Relaxed point defects in BaY2S4 (Pnma)

Each is one defect in a periodic cell, named by the atoms that it adds and removes. Nearby atoms may have rearranged, and its site needn't be the most stable one. Unless it was free, the lattice is the bulk crystal's, which may come from another functional.

S in place of one Ba atom (Ba11S49Y24, charge +2), relaxed in r2SCAN+rVV10:
84
Lattice="0 -12.092 0 -12.2159 0 0 0 0 -14.4958" pbc="T T T"
S -4.513 -7.107 -14.256
S -4.511 -2.972 -14.255
S -4.55 -11.084 -14.197
S -0.979 -7.058 -13.416
S -0.977 -3.008 -13.419
S -0.979 -11.081 -13.195
Y -7.021 -7.038 -13.024
Y -7.021 -3.034 -13.024
Y -7.04 -11.083 -12.948
Y -11.378 -5.032 -12.872
Y -11.347 -9.025 -12.84
Y -11.345 -1.041 -12.837
Ba -3.132 -5.037 -12.164
S -9.655 -11.079 -12.119
Ba -3.161 -9.051 -12.098
S -9.636 -7.033 -12.138
S -9.635 -3.037 -12.136
Ba -3.161 -1.025 -12.098
S -6.308 -5.035 -11.383
S -6.352 -9.046 -11.345
S -6.351 -1.026 -11.344
S -0.238 -9.074 -10.37
S -0.261 -5.039 -10.402
S -0.239 -1 -10.368
S -3.576 -11.084 -9.645
Ba -9.223 -9.076 -9.58
S -3.566 -7.045 -9.617
Ba -9.219 -5.038 -9.61
S -3.566 -3.031 -9.618
Ba -9.224 -0.999 -9.581
Y -5.257 -9.077 -8.774
Y -5.267 -5.038 -8.807
Y -5.256 -0.999 -8.772
Y -1.018 -11.083 -8.658
Y -0.981 -7.061 -8.725
Y -0.98 -3.017 -8.727
S -7.101 -11.084 -8.369
S -7.103 -7.048 -8.399
S -7.102 -3.027 -8.401
S -10.672 -7.016 -7.582
S -10.674 -3.063 -7.58
S -10.715 -11.084 -7.514
S -1.534 -9.057 -6.913
S -1.531 -5.038 -6.914
S -1.531 -1.021 -6.914
S -5.154 -9.052 -6.116
S -5.164 -5.04 -6.118
S -5.154 -1.025 -6.115
Y -11.266 -8.964 -5.901
Y -11.264 -1.112 -5.898
Y -11.278 -5.042 -5.751
Y -6.861 -11.083 -5.675
Y -6.977 -7.085 -5.716
Y -6.977 -2.993 -5.717
Ba -3.012 -7.108 -5.009
Ba -3.015 -2.972 -5.009
S -8.724 -9.116 -4.855
S -8.67 -5.039 -4.858
S -8.721 -0.959 -4.857
S -0.139 -11.095 -4.078
S -11.98 -7.102 -4.091
S -11.974 -2.98 -4.095
S -2.196 -11.11 -3.925
S -5.821 -7.079 -3.161
S -5.827 -3.002 -3.161
S -5.942 -11.089 -3.103
S -2.569 -9.445 -2.648
S -2.561 -0.678 -2.609
Ba -9.022 -7.057 -2.382
S -2.492 -5.035 -2.395
Ba -9.025 -3.013 -2.383
Ba -9.006 -11.083 -2.309
Y -0.736 -6.948 -1.58
Y -0.747 -3.099 -1.587
Y -5.303 -9.104 -1.467
Y -5.134 -5.038 -1.521
Y -5.305 -0.978 -1.466
Y -0.721 -11.079 -1.231
S -11.247 -9.078 -1.107
S -11.182 -5.03 -1.115
S -11.242 -0.989 -1.103
S -7.593 -5.036 -0.352
S -7.677 -9.071 -0.299
S -7.68 -1.003 -0.296

S in place of one Ba atom (Ba11S49Y24, charge -2), loosely relaxed in r2SCAN+rVV10:
84
Lattice="0 -12.092 0 -12.2159 0 0 0 0 -14.4958" pbc="T T T"
S -4.635 -11.142 -14.18
S -4.612 -3.065 -14.169
S -4.671 -7.043 -14.139
S -0.984 -11.128 -13.464
S -0.983 -7.044 -13.435
S -0.993 -3.059 -13.402
Y -7.098 -11.116 -13.047
Y -11.412 -9.104 -12.988
Y -7.108 -7.074 -13.044
Y -7.087 -3.055 -13.048
Y -11.398 -1.02 -12.967
Y -11.39 -5.046 -12.905
S -9.699 -11.102 -12.15
Ba -3.155 -9.102 -12.233
Ba -3.162 -5.068 -12.183
Ba -3.141 -1.034 -12.212
S -9.711 -7.084 -12.14
S -9.685 -3.04 -12.128
S -6.401 -9.095 -11.379
S -6.405 -5.062 -11.367
S -6.397 -1.036 -11.375
S -0.288 -9.103 -10.455
S -0.276 -5.058 -10.418
S -0.277 -1.011 -10.441
S -3.594 -11.108 -9.718
S -3.579 -7.081 -9.678
S -3.579 -3.046 -9.681
Ba -9.265 -9.097 -9.624
Ba -9.252 -5.064 -9.621
Ba -9.261 -1.025 -9.616
Y -5.277 -9.105 -8.84
Y -5.269 -5.061 -8.849
Y -5.276 -1.02 -8.839
Y -1.025 -11.102 -8.707
Y -0.966 -7.098 -8.745
Y -0.971 -3.016 -8.742
S -7.107 -11.108 -8.383
S -7.102 -7.069 -8.421
S -7.103 -3.056 -8.425
S -10.71 -11.108 -7.644
S -10.68 -7.068 -7.626
S -10.681 -3.058 -7.629
S -1.514 -9.069 -6.984
S -1.518 -1.041 -6.984
S -1.53 -5.047 -6.943
S -5.103 -9.068 -6.187
S -5.086 -5.054 -6.165
S -5.109 -1.056 -6.189
Y -11.272 -9.125 -5.828
Y -11.256 -5.051 -5.829
Y -11.278 -1.015 -5.821
Y -6.797 -11.108 -5.663
Y -6.904 -7.097 -5.737
Y -6.913 -3.027 -5.739
S -8.634 -9.087 -4.966
Ba -2.947 -7.156 -4.963
S -8.641 -1.034 -4.989
S -8.636 -5.066 -4.93
Ba -2.944 -2.867 -4.895
S -11.935 -7.086 -4.156
S -11.82 -11.117 -4.126
S -11.926 -3.046 -4.134
S -5.806 -7.082 -3.174
S -5.843 -3.068 -3.176
S -6.078 -11.175 -3.079
S -2.895 -9.765 -3.148
Ba -9.119 -11.111 -2.402
Ba -8.997 -7.092 -2.421
S -2.495 -5.07 -2.4
Ba -9.037 -3.001 -2.433
S -2.557 -1.139 -2.222
Y -0.917 -11.108 -1.744
Y -0.616 -6.902 -1.627
Y -0.802 -3.02 -1.594
Y -5.162 -9.151 -1.54
Y -5.121 -5.071 -1.494
Y -5.179 -1.041 -1.511
S -2.475 -8.814 -1.326
S -11.194 -9.064 -1.182
S -11.229 -1.021 -1.156
S -11.093 -4.98 -1.098
S -7.647 -9.092 -0.351
S -7.631 -5.057 -0.384
S -7.672 -1.055 -0.331

S in place of one Ba atom (Ba11S49Y24, charge -4), relaxed in r2SCAN+rVV10:
84
Lattice="0 -12.092 0 -12.2159 0 0 0 0 -14.4958" pbc="T T T"
S -4.73 -11.224 -14.065
S -4.718 -6.963 -14.092
S -4.624 -3.069 -14.149
S -0.958 -11.181 -13.427
S -0.955 -7.015 -13.419
S -1.005 -3.067 -13.407
Y -7.145 -11.123 -12.986
Y -11.451 -9.103 -12.967
Y -7.14 -7.062 -13.009
Y -11.385 -5.066 -12.982
Y -7.106 -3.053 -13.038
Y -11.399 -1.04 -12.976
Ba -3.136 -9.093 -12.301
Ba -3.137 -5.071 -12.178
Ba -3.132 -1.038 -12.197
S -9.731 -11.102 -12.104
S -9.726 -7.091 -12.105
S -9.688 -3.048 -12.102
S -6.425 -9.083 -11.346
S -6.428 -5.047 -11.343
S -6.437 -1.054 -11.336
S -0.288 -9.094 -10.439
S -0.272 -5.027 -10.441
S -0.284 -1.014 -10.429
S -3.61 -11.111 -9.72
S -3.595 -7.049 -9.675
S -3.597 -3.039 -9.672
Ba -9.278 -5.078 -9.62
Ba -9.281 -0.985 -9.605
Ba -9.313 -9.095 -9.535
Y -5.269 -9.089 -8.842
Y -0.945 -7.061 -8.764
Y -5.292 -5.051 -8.838
Y -0.979 -3.012 -8.752
Y -5.288 -1.006 -8.825
Y -1.019 -11.089 -8.7
S -7.112 -11.094 -8.353
S -7.117 -7.061 -8.402
S -7.119 -3.039 -8.413
S -10.661 -3.04 -7.691
S -10.762 -11.061 -7.575
S -10.72 -7.091 -7.588
S -1.605 -9.029 -7.101
S -1.526 -5.013 -6.955
S -1.5 -1.045 -6.981
S -5.143 -9.041 -6.186
S -5.104 -5.033 -6.167
S -5.088 -1.021 -6.181
Y -11.211 -5.026 -5.872
Y -11.219 -1.046 -5.862
Y -6.959 -7.096 -5.705
Y -6.882 -3.009 -5.727
Y -6.81 -11.079 -5.631
Y -11.6 -9.148 -5.5
Ba -2.991 -7.09 -5.056
S -8.577 -1.044 -4.972
S -8.69 -9.093 -4.942
S -8.597 -5.016 -4.94
Ba -2.927 -2.845 -4.878
S -11.937 -3.044 -4.156
S -11.692 -6.825 -4.094
S -11.564 -11.394 -4.023
S -1.495 -9.201 -3.683
S -5.856 -3.041 -3.151
S -5.892 -11.091 -3.07
S -5.815 -7.115 -3.148
Ba -9.023 -11.137 -2.359
Ba -9.047 -7.08 -2.393
S -2.55 -5.105 -2.424
Ba -9.106 -3.04 -2.415
S -2.558 -1.11 -2.226
Y -0.916 -11.025 -1.797
Y -0.865 -7.286 -1.752
Y -0.813 -3.086 -1.607
Y -5.137 -5.069 -1.501
Y -5.156 -1.027 -1.475
Y -5.157 -9.114 -1.398
S -11.218 -5.092 -1.151
S -11.123 -9.122 -1.122
S -11.223 -1.075 -1.135
S -2.63 -9.113 -0.904
S -7.67 -5.044 -0.361
S -7.655 -9.087 -0.285
S -7.68 -1.066 -0.321

S in place of one Ba atom (Ba11S49Y24, charge -1, atomic moments summing to 0.7 μB), loosely relaxed in r2SCAN+rVV10:
84
Lattice="0 -12.092 0 -12.2159 0 0 0 0 -14.4958" pbc="T T T"
S -4.622 -11.108 -14.187
S -4.641 -7.071 -14.156
S -4.598 -3.072 -14.165
S -0.999 -11.12 -13.468
S -1.016 -7.064 -13.454
S -0.997 -3.062 -13.395
Y -7.093 -11.12 -13.032
Y -11.416 -9.103 -12.986
Y -7.106 -7.061 -13.029
Y -7.086 -3.053 -13.05
Y -11.41 -1.02 -12.952
Y -11.399 -5.052 -12.902
S -9.698 -11.103 -12.151
Ba -3.15 -9.101 -12.186
Ba -3.154 -5.072 -12.163
Ba -3.138 -1.031 -12.189
S -9.708 -7.079 -12.134
S -9.689 -3.042 -12.133
S -6.395 -9.09 -11.38
S -6.394 -5.056 -11.365
S -6.387 -1.037 -11.378
S -0.289 -9.093 -10.444
S -0.271 -5.059 -10.415
S -0.277 -1.013 -10.423
S -3.593 -11.104 -9.703
S -3.573 -7.071 -9.66
S -3.573 -3.047 -9.666
Ba -9.27 -9.097 -9.616
Ba -9.255 -5.057 -9.598
Ba -9.26 -1.022 -9.607
Y -5.269 -9.093 -8.838
Y -5.267 -5.056 -8.832
Y -5.264 -1.023 -8.832
Y -1.025 -11.096 -8.697
Y -0.967 -7.086 -8.735
Y -0.972 -3.023 -8.732
S -7.101 -11.101 -8.403
S -7.102 -7.066 -8.42
S -7.099 -3.047 -8.413
S -10.708 -11.105 -7.628
S -10.685 -7.074 -7.607
S -10.685 -3.042 -7.606
S -1.516 -9.065 -6.966
S -1.513 -1.033 -6.97
S -1.533 -5.044 -6.923
S -5.108 -9.072 -6.179
S -5.107 -1.029 -6.173
S -5.079 -5.048 -6.148
Y -11.272 -9.116 -5.828
Y -11.257 -5.05 -5.819
Y -11.283 -1.011 -5.813
Y -6.82 -11.096 -5.725
Y -6.908 -7.084 -5.745
Y -6.903 -3.024 -5.733
Ba -2.955 -7.136 -4.962
S -8.62 -1.007 -4.952
S -8.623 -9.089 -4.946
S -8.635 -5.06 -4.926
Ba -2.942 -2.868 -4.906
S -11.859 -11.1 -4.116
S -11.956 -7.092 -4.146
S -11.921 -3.043 -4.125
S -2.957 -9.924 -3.343
S -5.809 -7.092 -3.174
S -5.832 -3.05 -3.169
S -5.899 -11.124 -3.124
Ba -9.11 -11.097 -2.422
Ba -9.025 -7.077 -2.43
S -2.492 -5.069 -2.403
Ba -9.032 -3.008 -2.431
S -2.546 -1.164 -2.232
Y -0.899 -11.18 -1.733
S -2.526 -8.909 -1.613
Y -0.621 -6.893 -1.616
Y -0.784 -3.036 -1.584
Y -5.286 -9.093 -1.467
Y -5.119 -5.065 -1.503
Y -5.138 -1.063 -1.472
S -11.227 -9.084 -1.192
S -11.207 -1.018 -1.152
S -11.091 -4.996 -1.103
S -7.621 -5.061 -0.386
S -7.646 -1.033 -0.366
S -7.711 -9.086 -0.339

S in place of one Ba atom (Ba11S49Y24, charge -3, atomic moments summing to 0.6 μB), loosely relaxed in r2SCAN+rVV10:
84
Lattice="0 -12.092 0 -12.2159 0 0 0 0 -14.4958" pbc="T T T"
S -4.622 -3.071 -14.156
S -4.72 -11.196 -14.082
S -4.705 -6.994 -14.109
S -0.965 -11.172 -13.408
S -0.97 -7.031 -13.404
S -0.996 -3.07 -13.404
Y -7.141 -11.127 -12.996
Y -11.441 -9.105 -12.959
Y -7.133 -7.061 -13.015
Y -11.385 -5.074 -12.974
Y -7.102 -3.053 -13.041
Y -11.395 -1.039 -12.97
Ba -3.148 -9.097 -12.252
Ba -3.145 -5.071 -12.173
Ba -3.138 -1.04 -12.196
S -9.725 -11.105 -12.109
S -9.718 -7.093 -12.114
S -9.691 -3.051 -12.121
S -6.419 -9.086 -11.356
S -6.414 -5.049 -11.353
S -6.423 -1.052 -11.343
S -0.286 -9.102 -10.43
S -0.262 -5.037 -10.427
S -0.273 -1.005 -10.428
S -3.599 -11.106 -9.706
S -3.583 -7.06 -9.656
S -3.582 -3.038 -9.67
Ba -9.277 -9.091 -9.583
Ba -9.265 -5.063 -9.628
Ba -9.267 -1.009 -9.611
Y -5.278 -9.092 -8.84
Y -0.946 -7.075 -8.758
Y -5.283 -5.043 -8.844
Y -5.281 -1.013 -8.827
Y -1.019 -11.094 -8.691
Y -0.962 -3.004 -8.75
S -7.105 -11.099 -8.359
S -7.106 -7.054 -8.407
S -7.112 -3.041 -8.411
S -10.661 -3.043 -7.651
S -10.717 -11.081 -7.621
S -10.685 -7.075 -7.608
S -1.524 -9.043 -7.01
S -1.507 -5.013 -6.959
S -1.497 -1.039 -6.973
S -5.11 -9.038 -6.191
S -5.109 -5.02 -6.166
S -5.094 -1.034 -6.181
Y -11.223 -5.032 -5.837
Y -11.237 -1.021 -5.835
Y -11.356 -9.116 -5.722
Y -6.925 -7.088 -5.715
Y -6.906 -3.001 -5.724
Y -6.777 -11.082 -5.645
Ba -2.978 -7.06 -5.074
S -8.641 -9.091 -4.958
S -8.6 -1.02 -4.956
S -8.609 -5.034 -4.927
Ba -2.938 -2.839 -4.88
S -11.665 -11.217 -4.092
S -11.794 -6.968 -4.145
S -11.935 -3.034 -4.145
S -1.872 -9.222 -3.385
S -5.822 -7.105 -3.154
S -5.86 -3.043 -3.154
S -5.908 -11.099 -3.075
Ba -9.05 -11.128 -2.384
Ba -9.065 -7.089 -2.407
S -2.546 -5.108 -2.425
Ba -9.094 -3.043 -2.404
S -2.554 -1.108 -2.219
Y -0.887 -11.083 -1.731
Y -0.864 -7.239 -1.699
Y -0.824 -3.089 -1.6
Y -5.143 -5.068 -1.502
Y -5.163 -1.028 -1.477
Y -5.203 -9.113 -1.431
S -11.227 -5.106 -1.161
S -11.152 -9.118 -1.123
S -11.223 -1.068 -1.149
S -2.62 -9.129 -0.96
S -7.667 -5.054 -0.364
S -7.666 -9.087 -0.3
S -7.68 -1.06 -0.326

S in place of one Y atom (Ba12S49Y23, charge +1), relaxed in r2SCAN+rVV10:
84
Lattice="0 -12.092 0 -12.2159 0 0 0 0 -14.4958" pbc="T T T"
S -4.592 -7.063 -14.158
S -4.591 -3.018 -14.158
S -4.804 -11.085 -13.913
S -1.033 -11.084 -13.396
S -0.957 -7.052 -13.358
S -0.954 -3.024 -13.36
Y -7.123 -7.055 -13.123
Y -7.121 -3.023 -13.12
Y -11.326 -9.108 -12.92
Y -11.359 -5.039 -12.915
Y -11.322 -0.965 -12.918
S -6.613 -11.089 -12.73
Ba -3.13 -5.04 -12.183
S -9.698 -11.082 -12.084
Ba -3.041 -9.031 -12.134
S -9.658 -7.066 -12.084
S -9.659 -3.014 -12.086
Ba -3.039 -1.048 -12.133
S -6.356 -9.374 -11.497
S -6.356 -0.708 -11.494
S -6.383 -5.039 -11.408
S -0.279 -9.064 -10.39
S -0.271 -5.039 -10.389
S -0.279 -1.011 -10.387
S -3.557 -11.083 -9.652
S -3.597 -7.08 -9.663
S -3.599 -2.999 -9.663
Ba -9.305 -9.11 -9.584
Ba -9.257 -5.039 -9.594
Ba -9.306 -0.968 -9.585
Y -5.286 -5.04 -8.898
Y -0.954 -11.083 -8.709
Y -5.196 -9.111 -8.719
Y -0.969 -7.054 -8.723
Y -0.97 -3.025 -8.723
Y -5.196 -0.963 -8.72
S -7.067 -7.136 -8.481
S -7.064 -2.941 -8.478
S -7.063 -11.084 -8.36
S -10.699 -11.085 -7.558
S -10.699 -7.058 -7.578
S -10.7 -3.018 -7.578
S -1.557 -9.068 -6.913
S -1.561 -5.039 -6.927
S -1.554 -1.007 -6.914
S -5.145 -5.038 -6.21
S -5.111 -9.075 -6.09
S -5.113 -1.003 -6.09
Y -11.275 -9.066 -5.76
Y -11.29 -5.038 -5.782
Y -11.273 -1.011 -5.758
Y -6.965 -7.05 -5.741
Y -6.966 -3.028 -5.739
Y -6.966 -11.083 -5.641
S -8.65 -9.063 -4.888
Ba -2.973 -7.043 -4.881
S -8.658 -5.039 -4.949
Ba -2.97 -3.033 -4.88
S -8.648 -1.012 -4.889
Ba -2.952 -11.084 -4.845
S -11.958 -11.084 -4.099
S -11.982 -7.052 -4.1
S -11.98 -3.025 -4.099
S -5.846 -7.011 -3.203
S -5.846 -3.066 -3.199
S -5.836 -11.086 -3.116
Ba -9.096 -7.045 -2.39
S -2.537 -5.039 -2.351
Ba -9.092 -3.028 -2.391
S -2.587 -9.095 -2.274
S -2.588 -0.981 -2.273
Ba -9.027 -11.084 -2.241
Y -0.797 -11.086 -1.579
Y -5.249 -8.985 -1.516
Y -0.833 -7.065 -1.546
Y -5.129 -5.04 -1.484
Y -0.834 -3.014 -1.549
Y -5.247 -1.089 -1.512
S -11.22 -9.066 -1.118
S -11.227 -5.037 -1.111
S -11.22 -1.014 -1.117
S -7.646 -8.987 -0.374
S -7.644 -5.038 -0.359
S -7.643 -1.085 -0.367

S in place of one Y atom (Ba12S49Y23, charge -1), loosely relaxed in r2SCAN+rVV10:
84
Lattice="0 -12.092 0 -12.2159 0 0 0 0 -14.4958" pbc="T T T"
S -4.57 -7.068 -14.169
S -4.571 -11.096 -14.114
S -4.57 -3.023 -14.145
S -0.961 -11.092 -13.384
S -0.961 -7.069 -13.355
S -0.967 -3.017 -13.358
Y -7.074 -11.095 -13.037
Y -7.048 -7.044 -13.035
Y -7.035 -2.995 -12.99
Y -11.345 -9.085 -12.931
Y -11.367 -5.038 -12.907
Y -11.35 -1.004 -12.934
Ba -3.103 -9.082 -12.195
Ba -3.13 -5.05 -12.185
Ba -3.125 -1.006 -12.156
S -9.662 -11.089 -12.072
S -9.659 -7.06 -12.114
S -9.661 -3.025 -12.101
S -6.348 -9.062 -11.379
S -6.354 -5.038 -11.346
S -6.377 -0.964 -11.277
S -0.241 -9.081 -10.382
S -0.247 -5.061 -10.386
S -0.244 -1.008 -10.389
S -3.541 -7.035 -9.665
S -3.525 -3.082 -9.677
S -3.535 -11.086 -9.638
Ba -9.241 -9.061 -9.56
Ba -9.235 -5.046 -9.587
Ba -9.256 -1.036 -9.561
Y -5.21 -9.012 -8.958
Y -5.268 -5.033 -8.799
Y -5.13 -1.119 -8.753
Y -0.943 -11.097 -8.696
Y -0.951 -7.069 -8.711
Y -0.94 -3.032 -8.717
S -6.968 -11.132 -8.547
S -7.074 -7.045 -8.407
S -7.081 -3.034 -8.373
S -10.654 -11.059 -7.551
S -10.694 -7.07 -7.564
S -10.694 -3.053 -7.585
S -1.639 -9.073 -6.899
S -1.542 -5.062 -6.925
S -1.512 -1.025 -6.932
S -7.255 -10.263 -6.624
S -5.401 -9.314 -6.24
S -5.037 -1.126 -6.164
S -5.153 -5.115 -6.119
Y -11.261 -5.045 -5.756
Y -11.289 -9.056 -5.712
Y -7.088 -7.05 -5.679
Y -6.932 -2.932 -5.656
Y -11.216 -1.033 -5.734
Ba -3.102 -11.166 -4.878
S -8.664 -5.021 -4.87
Ba -2.983 -3.061 -4.901
Ba -2.996 -7.061 -4.848
S -8.728 -1.154 -4.838
S -8.825 -8.837 -4.662
S -11.993 -11.104 -4.118
S -12.051 -7.021 -4.096
S -12.015 -3.057 -4.101
S -5.829 -7.08 -3.178
S -5.776 -11.098 -3.113
S -5.833 -3.047 -3.122
Ba -8.923 -11.104 -2.575
S -2.528 -9.086 -2.354
Ba -9.075 -3.021 -2.355
Ba -9.083 -7.01 -2.267
S -2.543 -5.057 -2.328
S -2.526 -1.02 -2.344
Y -0.785 -11.098 -1.593
Y -0.828 -7.079 -1.55
Y -0.828 -3.018 -1.563
Y -5.158 -9.126 -1.495
Y -5.153 -5.051 -1.476
Y -5.152 -0.979 -1.488
S -11.197 -9.084 -1.123
S -11.236 -5.037 -1.093
S -11.192 -1.012 -1.123
S -7.637 -9.074 -0.317
S -7.619 -5.014 -0.291
S -7.635 -1.011 -0.307

S in place of one Y atom (Ba12S49Y23, charge -3), loosely relaxed in r2SCAN+rVV10:
84
Lattice="0 -12.092 0 -12.2159 0 0 0 0 -14.4958" pbc="T T T"
S -4.571 -11.078 -14.073
S -4.566 -7.06 -14.123
S -4.562 -3.017 -14.123
S -1.003 -11.09 -13.401
S -0.999 -7.078 -13.36
S -1 -3.028 -13.365
Y -7.072 -11.077 -12.991
Y -7.056 -7.058 -13.011
Y -7.049 -3.015 -13.02
Y -11.388 -9.093 -12.919
Y -11.405 -5.056 -12.901
Y -11.4 -1.003 -12.95
S -9.691 -3.042 -12.162
S -9.7 -11.109 -12.117
Ba -3.174 -9.082 -12.058
S -9.687 -7.062 -12.131
Ba -3.156 -5.068 -12.123
Ba -3.15 -1.007 -12.118
S -6.343 -1.038 -11.353
S -6.356 -9.02 -11.346
S -6.371 -5.031 -11.343
S -0.278 -9.093 -10.389
S -0.278 -5.06 -10.387
S -0.301 -1.023 -10.408
S -3.544 -3.09 -9.656
Ba -9.249 -9.109 -9.56
S -3.593 -7.091 -9.593
Ba -9.241 -5.071 -9.591
Ba -9.351 -1.141 -9.618
S -3.586 -11.105 -9.543
S -7.112 -11.342 -9.002
Y -5.267 -5.091 -8.756
Y -5.195 -1.138 -8.751
Y -0.979 -11.098 -8.675
Y -0.992 -7.085 -8.693
Y -0.966 -3.037 -8.7
Y -5.43 -9.16 -8.648
S -7.125 -6.966 -8.353
S -7.112 -3.065 -8.368
S -10.726 -11.154 -7.598
S -10.705 -7.057 -7.59
S -10.71 -3.071 -7.579
S -7.465 -10.29 -7.252
S -1.456 -9.076 -6.89
S -1.505 -5.036 -6.914
S -1.523 -1.04 -6.907
S -5.075 -1.099 -6.16
S -4.84 -8.761 -6.112
S -5.118 -5.011 -6.082
Y -11.169 -9.082 -5.755
Y -11.204 -5.065 -5.748
Y -6.94 -2.942 -5.654
Y -11.22 -1.036 -5.738
Y -6.89 -7.134 -5.638
Ba -3.183 -11.053 -4.954
S -8.621 -5.039 -4.861
Ba -2.99 -3.013 -4.887
Ba -2.881 -6.961 -4.839
S -8.742 -1.165 -4.812
S -8.718 -8.871 -4.733
S -11.951 -11.092 -4.12
S -11.95 -7.051 -4.079
S -12.008 -3.075 -4.095
S -5.762 -11.078 -3.077
S -5.817 -7.032 -3.075
S -5.824 -3.02 -3.089
Ba -8.899 -11.087 -2.607
Ba -9.066 -3.032 -2.355
S -2.509 -9.071 -2.34
Ba -9.051 -7.028 -2.325
S -2.519 -5.031 -2.266
S -2.519 -1 -2.343
Y -0.777 -11.083 -1.619
Y -0.8 -7.08 -1.555
Y -0.816 -3.007 -1.567
Y -5.135 -9.102 -1.461
Y -5.141 -0.958 -1.46
Y -5.136 -5.033 -1.439
S -11.179 -9.084 -1.107
S -11.222 -5.04 -1.083
S -11.186 -1.005 -1.127
S -7.63 -9.079 -0.31
S -7.619 -5.027 -0.301
S -7.633 -0.994 -0.314

S in place of one Y atom (Ba12S49Y23, charge -2, atomic moments summing to 0.7 μB), loosely relaxed in r2SCAN+rVV10:
84
Lattice="0 -12.092 0 -12.2159 0 0 0 0 -14.4958" pbc="T T T"
S -4.571 -11.087 -14.09
S -4.57 -7.068 -14.144
S -4.564 -3.014 -14.129
S -0.985 -11.092 -13.394
S -0.985 -7.077 -13.36
S -0.987 -3.024 -13.364
Y -7.076 -11.08 -13.019
Y -7.056 -7.051 -13.023
Y -7.041 -3.005 -13.006
Y -11.371 -9.088 -12.927
Y -11.391 -5.05 -12.909
Y -11.378 -1.005 -12.943
Ba -3.146 -5.063 -12.155
S -9.682 -11.098 -12.088
Ba -3.147 -9.084 -12.116
S -9.677 -7.063 -12.119
S -9.677 -3.035 -12.134
Ba -3.139 -1.004 -12.133
S -6.365 -9.042 -11.358
S -6.361 -5.033 -11.346
S -6.373 -0.993 -11.306
S -0.259 -9.091 -10.386
S -0.271 -5.062 -10.39
S -0.274 -1.017 -10.401
S -3.531 -3.095 -9.667
S -3.57 -11.088 -9.584
S -3.581 -7.081 -9.615
Ba -9.244 -5.052 -9.595
Ba -9.3 -1.086 -9.597
Ba -9.241 -9.081 -9.546
Y -5.337 -9.06 -8.779
Y -5.272 -5.06 -8.779
S -7.044 -11.245 -8.729
Y -0.965 -11.102 -8.688
Y -0.97 -7.081 -8.703
Y -0.948 -3.036 -8.71
Y -5.147 -1.138 -8.75
S -7.111 -6.989 -8.388
S -7.093 -3.046 -8.372
S -10.684 -11.109 -7.577
S -10.699 -7.06 -7.581
S -10.7 -3.062 -7.584
S -7.442 -10.285 -6.941
S -1.518 -9.08 -6.898
S -1.521 -5.051 -6.922
S -1.515 -1.035 -6.922
S -5.02 -8.955 -6.162
S -5.052 -1.12 -6.163
S -5.132 -5.054 -6.101
Y -11.231 -5.057 -5.752
Y -11.227 -9.066 -5.733
Y -6.973 -7.095 -5.662
Y -6.937 -2.94 -5.654
Y -11.216 -1.039 -5.735
Ba -3.14 -11.114 -4.922
Ba -2.96 -7.035 -4.866
S -8.638 -5.039 -4.869
Ba -2.979 -3.042 -4.889
S -8.735 -1.164 -4.824
S -8.766 -8.852 -4.715
S -11.964 -11.099 -4.122
S -12.001 -7.037 -4.09
S -12.004 -3.068 -4.097
S -5.767 -11.089 -3.096
S -5.83 -7.048 -3.113
S -5.826 -3.033 -3.106
Ba -8.904 -11.096 -2.599
S -2.521 -9.08 -2.351
Ba -9.068 -3.03 -2.356
Ba -9.068 -7.02 -2.304
S -2.531 -5.05 -2.303
S -2.519 -1.011 -2.343
Y -0.779 -11.089 -1.61
Y -0.815 -7.084 -1.558
Y -0.822 -3.017 -1.567
Y -5.146 -9.116 -1.478
Y -5.144 -5.039 -1.452
Y -5.144 -0.966 -1.475
S -11.182 -9.086 -1.119
S -11.229 -5.042 -1.092
S -11.189 -1.01 -1.127
S -7.637 -9.073 -0.318
S -7.624 -5.022 -0.298
S -7.632 -1.003 -0.311
